Relaxed surfaces of RuIr2ZnGa2Ge2 (Pnn2)

Miller indices refer to the conventional cell with roughly a = 5.8 Å, b = 5.8 Å, c = 14.2 Å. A slab's termination, or an adsorbate's site, needn't be the most stable one. Unless it was free, the lattice is the bulk crystal's, which may come from another functional.

A (103) slab (24 Ga, 24 Ge, 24 Ir, 12 Ru and 12 Zn atoms), relaxed in PBEsol with the first 40 atoms held:
96
Lattice="5.7603 0 0 0 22.4609 0 0 0 25.3519" pbc="T T F"
Ge 1.86 1.592 10.637
Ge 1.02 12.822 10.637
Ga 3.73 8.343 10.812
Ga 4.91 19.573 10.812
Ga 0.842 4.244 10.875
Ga 2.038 15.475 10.875
Ge 4.634 11.081 11.097
Ge 4.006 22.312 11.097
Zn 1.347 6.976 11.422
Zn 1.533 18.207 11.422
Ge 3.901 3.045 11.818
Ge 4.74 14.275 11.818
Ir 0 9.07 12.132
Ir 2.88 20.3 12.132
Ir 0 1.563 12.156
Ir 2.88 12.793 12.156
Ir 2.88 5.145 12.355
Ir 0 16.376 12.355
Ga 2.03 10.51 12.574
Ga 0.85 21.74 12.574
Ga 4.919 6.778 12.935
Ga 3.722 18.008 12.935
Ru 2.88 0.912 12.957
Ru 0 12.143 12.957
Ru 0 4.5 13.148
Ru 2.88 15.73 13.148
Ir 2.88 8.2 13.201
Ir 0 19.431 13.201
Ge 1.754 2.949 13.616
Ge 1.126 14.179 13.616
Zn 4.413 10.192 14.037
Zn 4.228 21.422 14.037
Ge 1.86 6.099 14.301
Ge 1.02 17.329 14.301
Ga 4.91 1.619 14.477
Ga 0.842 8.751 14.54
Ga 3.73 12.85 14.477
Ga 2.038 19.982 14.54
Ge 4.006 4.358 14.762
Ge 4.634 15.588 14.762
Ga 1.548 10.124 7.418
Ga 1.332 21.355 7.418
Ge 4.237 6.251 7.795
Ge 4.403 17.482 7.795
Zn 1.311 2.357 8.055
Ge 4.688 9.642 8.143
Zn 1.569 13.587 8.055
Ge 3.952 20.872 8.143
Ir 5.656 4.468 8.599
Ir 2.797 8.216 8.553
Ir 2.985 15.698 8.599
Ir 0.083 19.446 8.553
Ga 1.819 5.934 8.742
Ga 1.061 17.164 8.742
Ir 2.847 0.44 8.788
Ga 4.672 2.191 8.797
Ir 0.033 11.67 8.788
Ga 3.969 13.421 8.797
Ru 5.702 7.587 9.262
Ru 2.939 18.818 9.262
Ru 2.923 11.188 9.373
Ru 5.717 22.419 9.373
Ir 2.854 3.709 9.562
Ir 0.026 14.939 9.562
Ge 1.15 9.603 10.002
Ge 1.731 20.833 10.002
Zn 4.368 5.681 10.433
Zn 4.272 16.911 10.433
Zn 1.666 0.237 15.065
Zn 1.214 11.467 15.065
Ge 3.94 7.643 15.422
Ge 4.7 18.873 15.422
Ir 2.922 2.352 15.781
Ir 0.025 6.057 15.844
Ir 5.718 13.583 15.781
Ir 2.855 17.288 15.844
Ir 2.799 9.702 16.046
Ir 0.082 20.932 16.046
Ga 1.072 3.837 16.585
Ru 2.921 5.552 16.58
Ga 1.808 15.067 16.585
Ru 5.719 16.783 16.58
Ir 0.127 1.537 16.721
Ir 2.753 12.768 16.721
Ga 3.948 0.078 16.757
Ru 5.692 9.007 16.797
Ga 4.693 11.309 16.757
Ru 2.948 20.238 16.797
Ge 1.77 7.564 17.241
Ge 1.111 18.794 17.241
Zn 4.426 3.596 17.381
Zn 4.215 14.827 17.381
Ge 1.426 10.946 17.689
Ge 1.454 22.176 17.689
Ga 4.52 7.029 17.94
Ga 4.121 18.259 17.94

A (010) slab (16 Ga, 16 Ge, 16 Ir, 8 Ru and 8 Zn atoms), relaxed in PBEsol:
64
Lattice="5.8089 0 0 0 14.1703 0 0 0 25.7554" pbc="T T F"
Ge 0.574 7.006 7.548
Ge 3.523 8.404 7.601
Zn 0.332 11.471 7.724
Ga 2.223 13.043 7.755
Ga 4.931 2.62 7.892
Ru 0.214 0.255 8.614
Ir 3.177 0.975 8.645
Ir 2.655 6.259 8.628
Ru 5.59 9.201 8.565
Ir 2.701 10.583 8.563
Ir 0.024 4.88 8.673
Ga 1.419 2.712 9.191
Ga 4.298 12.605 9.254
Ge 1.779 8.417 9.618
Zn 3.705 4.06 9.739
Ge 4.756 6.889 9.712
Zn 0.697 11.062 10.22
Ge 1.957 14.149 10.444
Ge 4.862 1.267 10.462
Ga 3.968 9.862 10.506
Ga 1.494 5.237 10.659
Ru 2.865 2.254 11.412
Ir 5.766 3.419 11.38
Ir 5.694 8.382 11.44
Ir 2.819 12.001 11.401
Ir 5.739 13.221 11.436
Ru 2.808 7.212 11.469
Ga 4.251 5.291 12.236
Ga 1.665 9.832 12.321
Ge 0.924 1.357 12.514
Ge 3.739 13.974 12.649
Zn 4.867 11.097 12.692
Zn 1.962 4.012 13.063
Ge 0.835 6.889 13.106
Ge 3.829 8.442 13.241
Ga 4.569 2.747 13.434
Ga 1.346 12.376 13.519
Ru 5.713 0.127 14.286
Ir 2.79 1.297 14.316
Ir 2.834 6.136 14.32
Ru 5.769 9.339 14.343
Ir 5.723 4.916 14.354
Ir 2.862 10.504 14.376
Ga 4.398 12.323 15.097
Ga 1.064 2.777 15.249
Ge 4.862 7.064 15.311
Ge 1.958 8.352 15.294
Zn 3.601 3.977 15.536
Zn 0.8 11.145 16.016
Ge 1.851 13.974 16.043
Ge 4.684 1.332 16.138
Ga 1.394 5.52 16.502
Ga 4.323 9.797 16.565
Ru 3.118 7.34 17.141
Ir 0.273 8.06 17.111
Ir 2.928 11.965 17.082
Ir 5.559 13.344 17.127
Ru 2.685 2.116 17.19
Ir 5.605 3.498 17.192
Ga 2.027 9.705 17.863
Zn 3.237 4.385 18.032
Ga 5.127 5.957 18
Ge 0.619 1.319 18.154
Ge 3.479 14.092 18.208

A (103) slab (24 Ga, 24 Ge, 24 Ir, 12 Ru and 12 Zn atoms), relaxed in PBEsol with the first 38 atoms held:
96
Lattice="5.7603 0 0 0 22.4609 0 0 0 25.1917" pbc="T T F"
Ga 4.91 6.052 10.59
Ga 3.73 17.283 10.59
Ga 2.038 1.954 10.652
Ga 0.842 13.184 10.652
Ge 4.006 8.791 10.875
Ge 4.634 20.021 10.875
Zn 1.533 4.686 11.199
Zn 1.347 15.916 11.199
Ge 4.74 0.754 11.595
Ge 3.901 11.985 11.595
Ir 2.88 6.779 11.909
Ir 0 10.503 11.934
Ir 0 18.01 11.909
Ir 2.88 21.733 11.934
Ir 0 2.855 12.132
Ir 2.88 14.085 12.132
Ga 0.85 8.219 12.352
Ga 2.03 19.45 12.352
Ga 3.722 4.487 12.712
Ru 2.88 9.852 12.734
Ga 4.919 15.717 12.712
Ru 0 21.083 12.734
Ru 2.88 2.209 12.926
Ru 0 13.44 12.926
Ir 0 5.91 12.979
Ir 2.88 17.14 12.979
Ge 1.126 0.658 13.394
Ge 1.754 11.889 13.394
Zn 4.228 7.901 13.814
Zn 4.413 19.132 13.814
Ge 1.02 3.808 14.079
Ge 1.86 15.039 14.079
Ga 2.038 6.461 14.317
Ga 4.91 10.559 14.254
Ga 0.842 17.691 14.317
Ga 3.73 21.79 14.254
Ge 4.634 2.067 14.54
Ge 4.006 13.298 14.54
Ge 4.38 3.952 7.545
Ge 4.26 15.183 7.545
Zn 1.53 0.074 7.792
Zn 1.35 11.304 7.792
Ge 4.084 7.426 8.047
Ge 4.557 18.656 8.047
Ir 2.978 2.174 8.378
Ir 0.092 5.85 8.438
Ir 5.662 13.404 8.378
Ir 2.788 17.08 8.438
Ga 1.047 3.6 8.531
Ga 1.833 14.831 8.531
Ir 2.939 9.475 8.617
Ga 4.75 11.138 8.601
Ir 5.702 20.706 8.617
Ga 3.891 22.368 8.601
Ru 2.938 5.274 9.035
Ru 5.703 16.505 9.035
Ru 5.745 8.9 9.215
Ru 2.896 20.131 9.215
Ir 0.011 1.372 9.371
Ir 2.869 12.603 9.371
Ge 1.794 7.347 9.529
Ge 1.086 18.578 9.529
Zn 4.303 3.39 10.181
Zn 4.338 14.62 10.181
Ge 1.787 10.545 10.395
Ge 1.093 21.776 10.395
Zn 1.694 9.17 14.881
Zn 1.186 20.4 14.881
Ge 4.737 5.385 15.183
Ge 3.903 16.616 15.183
Ir 2.932 3.823 15.539
Ir 5.709 15.054 15.539
Ir 5.691 0.081 15.592
Ga 2.083 1.526 15.559
Ir 2.95 11.311 15.592
Ga 0.797 12.757 15.559
Ir 0.108 7.406 15.863
Ir 2.773 18.637 15.863
Ru 0.034 3.068 16.508
Ga 3.996 9.019 16.539
Ru 2.846 14.299 16.508
Ga 4.645 20.249 16.539
Ru 2.957 6.695 16.596
Ir 0.218 10.533 16.598
Ru 5.684 17.925 16.596
Ir 2.662 21.764 16.598
Ge 1.138 5.197 16.981
Ge 1.742 16.427 16.981
Zn 4.087 1.318 17.313
Zn 4.553 12.549 17.313
Ge 1.451 8.583 17.547
Ge 1.429 19.813 17.547
Ga 4.102 4.678 17.698
Ga 4.539 15.908 17.698
Ga 1.033 0.989 17.779
Ga 1.848 12.219 17.779

A (013) slab (24 Ga, 24 Ge, 24 Ir, 12 Ru and 12 Zn atoms), relaxed in PBEsol with the first 38 atoms held:
96
Lattice="5.8089 0 0 0 22.3479 0 0 0 25.2643" pbc="T T F"
Ge 4.901 3.956 10.749
Ge 3.813 15.13 10.749
Zn 2.072 8.299 10.862
Zn 0.832 19.473 10.862
Ge 3.841 1.373 10.984
Ge 4.873 12.547 10.984
Ga 1.396 5.61 11.341
Ga 1.508 16.784 11.341
Ga 4.537 9.514 11.546
Ga 4.177 20.688 11.546
Ru 2.904 3.575 12.061
Ru 0 14.749 12.061
Ge 0.908 2.215 12.177
Ge 1.996 13.389 12.177
Ru 0 0.007 12.252
Ir 0 7.5 12.305
Ru 2.904 11.181 12.252
Ir 2.904 18.674 12.305
Zn 3.737 5.929 12.806
Zn 4.977 17.103 12.806
Ir 2.904 0.694 13.09
Ir 0 4.399 13.065
Ir 0 11.868 13.09
Ir 2.904 15.573 13.065
Ir 2.904 8.305 13.287
Ge 0.936 9.671 13.343
Ir 0 19.479 13.287
Ge 1.968 20.845 13.343
Ga 4.412 2.47 13.915
Ga 4.301 13.644 13.915
Ga 1.272 6.361 14.131
Ga 1.632 17.535 14.131
Ge 3.813 10.675 14.402
Ge 4.901 21.849 14.402
Zn 2.072 3.845 14.515
Zn 0.832 15.019 14.515
Ge 4.873 8.093 14.637
Ge 3.841 19.267 14.637
Zn 1.167 2.335 7.391
Zn 1.737 13.509 7.391
Ge 4.33 6.245 7.673
Ge 4.384 17.419 7.673
Ga 1.542 10.158 7.842
Ga 1.362 21.332 7.842
Ga 4.235 2.686 7.859
Ga 4.478 13.86 7.859
Ru 2.929 8.079 8.487
Ru 5.784 19.253 8.487
Ru 0.011 4.414 8.564
Ge 1.058 6.641 8.564
Ru 2.893 15.588 8.564
Ge 1.846 17.815 8.564
Ir 2.819 0.864 8.687
Ir 0.086 12.038 8.687
Zn 3.943 10.432 8.759
Zn 4.77 21.606 8.759
Ir 0.068 8.848 9.407
Ir 2.836 20.022 9.407
Ir 2.951 5.195 9.472
Ir 5.762 16.369 9.472
Ir 0.011 1.615 9.702
Ge 1.995 3.01 9.741
Ir 2.893 12.789 9.702
Ge 0.91 14.184 9.741
Ga 4.401 7.019 10.315
Ga 4.312 18.193 10.315
Ga 1.308 10.809 10.482
Ga 1.596 21.983 10.482
Ga 1.362 1.138 14.887
Ga 1.542 12.312 14.887
Ga 4.585 5.049 15.204
Ga 4.128 16.223 15.204
Ru 0.003 10.288 15.708
Ru 2.901 21.462 15.708
Ir 0.051 2.999 15.969
Ru 2.886 6.708 15.991
Ir 2.854 14.173 15.969
Ru 0.018 17.882 15.991
Ge 1.88 8.861 16.195
Ge 1.025 20.035 16.195
Ir 5.791 7.255 16.647
Ir 2.839 11.057 16.624
Ir 2.922 18.429 16.647
Ir 0.065 22.231 16.624
Zn 3.981 1.427 16.765
Ir 3.017 3.738 16.821
Zn 4.733 12.601 16.765
Ir 5.697 14.912 16.821
Ge 1.075 5.113 16.878
Ge 1.829 16.287 16.878
Ga 4.277 9.122 17.328
Ga 4.436 20.296 17.328
Ga 1.581 1.675 17.483
Ga 1.323 12.849 17.483
Ge 4.183 5.64 17.89
Ge 4.53 16.814 17.89

A (102) slab (24 Ga, 24 Ge, 24 Ir, 12 Ru and 12 Zn atoms), relaxed in PBEsol with the first 43 atoms held:
96
Lattice="5.7603 0 0 0 18.3241 0 0 0 28.6548" pbc="T T F"
Ga 0.842 3.879 11.702
Ru 2.88 10.995 11.735
Ir 2.88 15.676 11.653
Ge 1.126 9.381 11.883
Ga 3.722 13.269 11.981
Ir 0 0.995 12.422
Ge 3.901 2.515 12.386
Ga 0.85 16.998 12.374
Ga 3.73 7.907 12.461
Ir 0 14.61 12.527
Zn 1.347 6.446 12.785
Ru 2.88 0.197 13.075
Ge 1.02 12.331 13.184
Ir 2.88 4.465 13.332
Ge 4.634 10.533 13.288
Zn 4.228 16.394 13.743
Ir 0 8.355 13.899
Ga 2.038 14.882 13.948
Ru 0 3.674 13.981
Ge 1.754 2.061 14.129
Ga 4.919 5.949 14.227
Ga 2.03 9.678 14.62
Ge 4.74 13.518 14.632
Ga 4.91 0.586 14.707
Ir 2.88 11.998 14.668
Ir 2.88 7.289 14.773
Zn 1.533 17.449 15.031
Ru 0 11.201 15.321
Ge 1.86 5.01 15.43
Ge 4.006 3.212 15.534
Ir 0 15.469 15.578
Zn 4.413 9.073 15.989
Ir 2.88 1.035 16.145
Ga 0.842 7.562 16.194
Ru 2.88 14.678 16.227
Ge 1.126 13.064 16.375
Ga 3.722 16.952 16.473
Ga 0.85 2.357 16.866
Ir 0 4.678 16.914
Ge 3.901 6.198 16.879
Ga 3.73 11.59 16.953
Ir 0 18.293 17.019
Zn 1.347 10.129 17.277
Ga 1.319 17.723 7.278
Ga 1.017 13.315 7.678
Ge 3.96 16.924 7.882
Ir 0.177 15.599 8.101
Ir 0.215 10.997 8.267
Zn 1.344 2.599 8.546
Ru 2.922 14.798 8.656
Ge 1.057 8.845 8.773
Ir 2.93 0.574 8.883
Ge 4.377 6.541 8.996
Zn 4.531 12.928 9.018
Ga 4.686 2.34 9.159
Ru 0.022 0.072 9.393
Ir 5.69 4.579 9.508
Ga 2.167 11.749 9.498
Ge 1.76 16.67 9.69
Ga 1.911 5.898 10.019
Ge 4.598 9.872 10.01
Ir 2.881 8.168 10.202
Ir 2.876 3.573 10.318
Ga 4.873 15.298 10.255
Zn 1.371 13.892 10.513
Ru 0.024 7.513 10.768
Ge 1.82 1.335 10.909
Ge 4.066 17.922 11.031
Ir 5.738 11.748 11.134
Zn 4.362 5.405 11.514
Ru 2.879 3.896 17.541
Ge 1.048 15.965 17.675
Ge 4.588 14.233 17.817
Ir 2.934 8.147 17.934
Zn 4.118 1.655 18.247
Ga 2.029 0.147 18.403
Ir 5.744 12.088 18.373
Ru 0.064 7.498 18.49
Ge 1.724 5.743 18.746
Ga 4.811 9.736 18.823
Ga 5.112 3.767 19.128
Ge 4.697 17.289 19.069
Ir 2.811 11.079 19.172
Ir 2.868 15.626 19.202
Ga 1.81 13.331 19.532
Zn 1.869 2.592 19.727
Ge 1.541 9.094 19.772
Ru 5.759 15.065 19.813
Ge 4.075 6.746 19.915
Ir 0.088 0.906 19.965
Zn 4.254 12.988 20.219
Ir 3.209 4.613 20.402
Ru 3.048 0.061 20.584
Ge 1.101 17.023 20.819
Ga 4.093 2.322 21.097
Ga 4.127 16.203 21.422
